Relaxed surfaces of CaLiAs (P-62m)

Miller indices refer to the conventional cell with roughly a = 7.0 Å, c = 4.3 Å. A slab's termination, or an adsorbate's site, needn't be the most stable one. Unless it was free, the lattice is the bulk crystal's, which may come from another functional.

A (11-21) slab (12 As, 12 Ca and 12 Li atoms), relaxed in r2SCAN with the first 18 atoms held:
36
Lattice="8.3111 0 0 -0.9008 8.2622 0 0 0 24.6596" pbc="T T F"
As 5.24 2.754 10.244
As 2.17 5.508 10.244
Ca 3.671 0.191 10.459
Ca -0.208 3.67 10.459
Li 6.857 0.573 10.891
Li -0.174 6.878 10.891
Ca 5.033 5.611 11.179
As 1.085 1.21 11.61
Li 2.897 3.23 11.682
As 7.41 5.173 12.977
As 4.34 7.927 12.977
Ca 5.841 2.61 13.193
Ca 1.962 6.089 13.193
Li 2.897 1.035 13.625
Li 0.715 2.992 13.625
Ca 7.202 8.03 13.912
As 3.255 3.629 14.344
Li 5.067 5.649 14.416
As 3.203 0.281 7.575
As -0.068 3.214 7.575
Ca 6.007 1.244 7.713
Ca 0.585 6.106 7.713
Li 6.183 4.502 8.286
Li 3.806 6.635 8.286
Ca 2.706 3.017 8.425
Li 0.71 0.792 8.556
As 6.304 7.028 8.933
Ca 5.101 0.19 15.854
As 7.393 2.134 15.862
Ca -0.364 5.092 15.854
As 1.32 7.581 15.862
Li 5.272 3.704 16.333
Li 3.111 5.642 16.333
Ca 1.832 2.043 16.418
As 5.524 6.16 16.849
Li 7.175 7.999 17.114

A (10-10) slab (9 As, 9 Ca and 9 Li atoms), relaxed in r2SCAN:
27
Lattice="4.2466 0 0 0 7.1443 0 0 0 32.6044" pbc="T T F"
Ca 2.123 1.795 7.593
As 0 3.484 8.139
Li 0 6.064 8.748
As 2.123 0.013 10.038
Li 0 1.681 10.11
Ca 2.123 4.134 10.11
Li 0 6.304 11.589
As 0 3.581 12.204
Ca 2.123 1.515 12.709
Ca 2.123 5.069 13.712
As 0 0.007 14.234
Li 0 2.73 14.839
Ca 2.123 0.571 16.302
As 2.123 3.572 16.302
Li 0 5.258 16.302
Li 0 2.73 17.766
As 0 0.007 18.371
Ca 2.123 5.069 18.892
Ca 2.123 1.515 19.895
As 0 3.581 20.401
Li 0 6.304 21.015
Li 0 1.681 22.495
Ca 2.123 4.134 22.494
As 2.123 0.013 22.566
Li 0 6.064 23.857
As 0 3.484 24.466
Ca 2.123 1.795 25.011

A (10-11) slab (18 As, 18 Ca and 18 Li atoms), relaxed in r2SCAN with the first 20 atoms held:
54
Lattice="8.3111 0 0 2.1698 12.9015 0 0 0 25.5237" pbc="T T F"
Li 1.443 2.561 11.011
Li 6.683 9.011 11.011
Ca 4.548 3.83 11.288
Ca 9.788 10.281 11.288
Li 6.683 6.2 11.84
Li 3.612 12.651 11.84
As 7.41 3.527 12.178
As 4.34 9.978 12.178
As 3.255 1.549 12.762
Ca 1.477 5.284 12.762
As 8.495 8 12.762
Ca 6.717 11.735 12.762
As 4.34 6.022 13.345
As 9.58 12.473 13.345
Li 5.794 1.821 13.683
Li 2.724 8.272 13.683
Ca 0.669 1.984 14.236
Ca 5.909 8.435 14.236
Li 3.612 3.594 14.512
Li 8.853 10.044 14.512
Li 7.228 1.32 7.753
Ca 2.626 2.723 8.025
Ca 7.836 9.076 8.045
Li 4.628 5.27 8.427
Li 9.815 11.493 8.539
As 5.356 2.663 8.618
As 2.225 9.067 8.7
As 0.988 0.568 9.148
As 6.363 6.983 9.331
Ca 4.527 10.713 9.288
Ca 7.643 4.371 9.373
As 7.388 11.416 9.744
As 2.193 4.924 9.774
Li 3.733 0.678 9.998
Li 8.994 7.172 10.083
Ca 3.761 7.433 10.629
Ca 6.778 0.986 10.766
Ca 3.644 11.358 14.752
Ca 6.673 4.866 14.898
Li 3.623 0.645 15.466
Li 8.817 7.061 15.492
As 1.322 4.521 15.761
As 6.523 10.994 15.764
As 5.379 2.56 16.207
Ca 3.631 6.341 16.216
Ca 8.793 12.827 16.167
As 2.388 9.151 16.363
As 6.375 7.081 16.831
As 1.068 0.631 16.898
Li 4.926 9.165 16.97
Li 7.839 2.842 17.108
Ca 2.812 2.76 17.482
Ca 8.008 9.209 17.491
Li 3.116 11.233 17.763

A (11-20) slab (9 As, 9 Ca and 9 Li atoms), relaxed in r2SCAN with the first 12 atoms held:
27
Lattice="4.2466 0 0 0 12.3743 0 0 0 25.5484" pbc="T T F"
Li 0 6.187 10.894
Ca 2.123 3.582 11.082
Ca 2.123 8.792 11.082
Ca 2.123 0 12.022
As 0 2.062 12.586
As 2.123 6.187 12.586
As 0 10.312 12.586
Li 0 4.722 13.432
Li 0 7.652 13.432
Li 0 0 14.466
Ca 2.123 2.605 14.654
Ca 2.123 9.769 14.654
Ca 2.123 2.401 7.622
Ca 2.123 9.974 7.622
Ca 2.123 6.187 8.405
As 0 4.051 8.757
As 0 8.323 8.757
As 2.123 0 9.098
Li 0 1.384 9.923
Li 0 10.99 9.923
Ca 2.123 6.187 15.542
As 2.123 0 15.986
As 0 4.153 16.081
As 0 8.221 16.081
Li 0 1.528 16.854
Li 0 10.846 16.854
Li 0 6.187 17.651

A (20-21) slab (30 As, 30 Ca and 30 Li atoms), relaxed in r2SCAN with the first 28 atoms held:
90
Lattice="11.0985 0 0 -4.5989 13.5283 0 0 0 27.5222" pbc="T T F"
As 0.95 4.096 11.677
Ca 9.093 4.68 11.656
As -1.349 10.86 11.677
Ca 6.793 11.444 11.656
Li 5.955 3.812 12.511
Li 3.655 10.576 12.511
As 0.95 0.323 13.344
As -1.349 7.087 13.344
Ca 2.938 2.587 13.366
Ca 0.639 9.352 13.366
Li 5.955 1.131 13.695
Li 3.655 7.895 13.695
Li -0.26 2.791 13.827
As 8.124 2.762 13.761
Ca 6.793 6.678 13.761
As 5.825 9.526 13.761
Li -2.559 9.555 13.827
Ca 4.494 13.442 13.761
As 4.2 5.201 14.178
Ca 1.244 5.784 14.156
As 1.901 11.965 14.178
Ca -1.056 12.548 14.156
Li 9.205 4.916 15.011
Li 6.905 11.68 15.011
As 4.2 1.428 15.845
As 1.901 8.192 15.845
Ca 6.188 3.692 15.867
Ca 3.889 10.456 15.867
Li -0.393 1.544 7.744
As 3.346 5.043 8.365
As 0.962 11.728 8.385
Ca 5.279 7.194 8.542
Ca 7.344 0.417 8.669
Ca -1.963 11.062 8.665
Li 4.046 0.296 8.776
Ca 0.437 4.596 8.765
Li 8.512 5.608 8.758
As 1.491 0.351 8.888
As 8.815 2.967 8.937
Li 1.851 7.217 8.866
Li 6.07 12.287 8.899
As -0.707 7.198 8.974
Ca 5.824 3.719 9.179
As 6.362 9.782 9.159
Ca 3.473 10.459 9.239
Li 2.715 2.673 9.816
Li 0.396 9.417 9.902
As 6.531 5.967 10.842
Ca -2.622 8.243 10.809
Ca -0.306 1.494 10.879
As 4.18 12.784 10.868
As 4.92 1.674 11.107
As 2.595 8.459 11.219
Li -1.955 13.506 11.193
Ca 3.517 5.584 11.26
Li 0.353 6.79 11.254
Ca 1.182 12.303 11.281
Li 7.583 1.714 11.39
Li 5.273 8.526 11.353
Li 9.181 2.26 16.127
Ca 1.296 1.03 16.24
Li 6.878 9.069 16.169
Li 3.037 3.928 16.278
Ca -1.021 7.806 16.264
As -2.026 10.653 16.346
Li 0.762 10.661 16.315
As 0.189 3.847 16.373
Ca 6.783 0.123 16.64
As 5.139 13.104 16.649
As 7.438 6.28 16.685
Ca 4.503 6.904 16.718
Li 1.366 5.981 17.638
Li -0.899 12.76 17.691
Ca 9.371 4.928 18.341
Ca 7.114 11.695 18.287
As 5.247 9.396 18.367
As 3.623 4.911 18.549
As 7.439 2.505 18.584
Li 3.941 11.549 18.628
As 1.45 11.644 18.63
Li 1.627 3.361 18.672
Li -0.587 10.052 18.727
Ca 4.332 2.153 18.755
Li 6.088 4.811 18.762
Ca 10.129 1.355 18.862
Ca 2.235 8.725 18.853
Ca 7.728 8.043 18.96
As 1.791 0.715 19.141
As -0.525 7.473 19.154
Li 6.796 0.208 19.78
